Relaxed surfaces of AgSnAlSe4 (I-4)

Miller indices refer to the conventional cell with roughly a = 5.9 Å, c = 11.2 Å. A slab's termination, or an adsorbate's site, needn't be the most stable one. Unless it was free, the lattice is the bulk crystal's, which may come from another functional.

A (101) slab (3 Ag, 3 Al, 12 Se and 3 Sn atoms), relaxed in r2SCAN with the first 9 atoms held:
21
Lattice="5.9827 0 0 -2.9913 6.1468 0 0 0 29.4698" pbc="T T F"
Ag 2.991 3.235 11.817
Se 1.457 1.148 12.426
Al 0 5.581 13.123
Se -1.443 3.822 13.901
Sn 0 1.78 14.43
Se 1.535 5.891 14.948
Se 1.443 2.405 16.445
Ag 2.991 0.324 17.043
Se -1.535 4.384 17.653
Se 1.687 4.123 7.426
Se 1.54 0.455 8.311
Al 2.698 2.439 8.662
Sn -0.008 4.744 9.232
Se 4.714 2.545 9.825
Se 1.454 5.331 11.22
Al -0.017 2.676 18.377
Se 4.547 0.891 19.085
Sn 3.082 5.065 19.762
Se 1.61 2.934 20.132
Ag -0.103 4.266 21.34
Se -2.004 5.661 21.982
